Relaxed crystal structures

TbRu2Ge2 (I4/mmm), relaxed in PBE:
{"group": "I4/mmm", "cell": {"a": 4.26, "c": 9.915}, "sites": [["Tb", "2a", 0, 0, 0], ["Ru", "4d", 0, 0.5, 0.25], ["Ge", "4e", 0, 0, 0.3698]]}

HfRuGe (P-62m), relaxed in PBE:
{"group": "P-62m", "cell": {"a": 6.748, "c": 3.763}, "sites": [["Hf", "3g", 0.5853, 0, 0.5], ["Ru", "3f", 0.2461, 0, 0], ["Ge", "2c", "1/3", "2/3", 0], ["Ge", "1b", 0, 0, 0.5]]}

HfRuGe (Ima2), relaxed in PBE:
{"group": "Ima2", "cell": {"a": 7.501, "b": 11.657, "c": 6.77}, "sites": [["Hf", "4b", 0.25, 0.1956, 0.042], ["Hf", "4b", 0.25, 0.7777, 0.0122], ["Hf", "4b", 0.25, 0.9983, 0.6595], ["Ru", "4a", 0, 0, -0.0051], ["Ru", "8c", 0.031, 0.1236, 0.3647], ["Ge", "8c", 0.0053, 0.3326, 0.2389], ["Ge", "4b", 0.25, 0.9715, 0.2481]]}

LuRuGe (Pnma), relaxed in PBE:
{"group": "Pnma", "cell": {"a": 6.915, "b": 4.343, "c": 7.256}, "sites": [["Lu", "4c", -0.008, 0.25, 0.691], ["Ru", "4c", 0.1568, 0.25, 0.0612], ["Ge", "4c", 0.2936, 0.25, 0.3907]]}

LaRuGe3 (I4mm), relaxed in PBE:
{"group": "I4mm", "cell": {"a": 4.454, "c": 10.22}, "sites": [["La", "2a", 0, 0, 0], ["Ru", "2a", 0, 0, 0.6602], ["Ge", "2a", 0, 0, 0.4266], ["Ge", "4b", 0, 0.5, 0.2607]]}

TaRuGe (Ima2), relaxed in PBE:
{"group": "Ima2", "cell": {"a": 7.502, "b": 11.265, "c": 6.615}, "sites": [["Ta", "4b", 0.25, 0.1904, 0.045], ["Ta", "4b", 0.25, 0.7648, 0.0021], ["Ta", "4b", 0.25, 0.9975, 0.6599], ["Ru", "4a", 0, 0, -0.0021], ["Ru", "8c", 0.0467, 0.1225, 0.3708], ["Ge", "8c", 0.0068, 0.333, 0.243], ["Ge", "4b", 0.25, 0.9548, 0.2462]]}

TaRuGe (P-62m), relaxed in PBE:
{"group": "P-62m", "cell": {"a": 6.488, "c": 3.842}, "sites": [["Ta", "3g", 0.5783, 0, 0.5], ["Ru", "3f", 0.2469, 0, 0], ["Ge", "2c", "1/3", "2/3", 0], ["Ge", "1b", 0, 0, 0.5]]}

LuTaRu2Ge2 (P-62m), relaxed in PBE:
{"group": "P-62m", "cell": {"a": 6.753, "c": 7.577}, "sites": [["Ta", "3f", 0.5856, 0, 0], ["Lu", "3g", 0.5812, 0, 0.5], ["Ru", "6i", 0.2476, 0, 0.2259], ["Ge", "4h", "1/3", "2/3", 0.2388], ["Ge", "1a", 0, 0, 0], ["Ge", "1b", 0, 0, 0.5]]}

ScZrRu2Ge2 (P-62m), relaxed in PBE:
{"group": "P-62m", "cell": {"a": 6.874, "c": 7.3}, "sites": [["Zr", "3f", 0.5906, 0, 0], ["Sc", "3g", 0.5909, 0, 0.5], ["Ru", "6i", 0.2474, 0, 0.25], ["Ge", "4h", "1/3", "2/3", 0.2523], ["Ge", "1a", 0, 0, 0], ["Ge", "1b", 0, 0, 0.5]]}

Hf3Ru2Ge3 (Cmcm), relaxed in PBE:
{"group": "Cmcm", "cell": {"a": 4.026, "b": 10.433, "c": 13.279}, "sites": [["Hf", "8f", 0, 0.4224, 0.112], ["Hf", "4c", 0, 0.1522, 0.25], ["Ru", "8f", 0, 0.7259, 0.085], ["Ge", "8f", 0, 0.1046, 0.0471], ["Ge", "4c", 0, 0.8544, 0.25]]}

Tb2RuGe2 (C2/m), relaxed in PBE:
{"group": "C2/m", "cell": {"a": 10.849, "b": 4.299, "c": 10.274, "beta": 118.64}, "sites": [["Tb", "4i", -0.0017, 0, 0.3266], ["Tb", "4i", 0.1839, 0, 0.1112], ["Ru", "4i", 0.2722, 0, 0.6272], ["Ge", "4i", 0.3533, 0, 0.4343], ["Ge", "4i", 0.4894, 0, 0.1252]]}
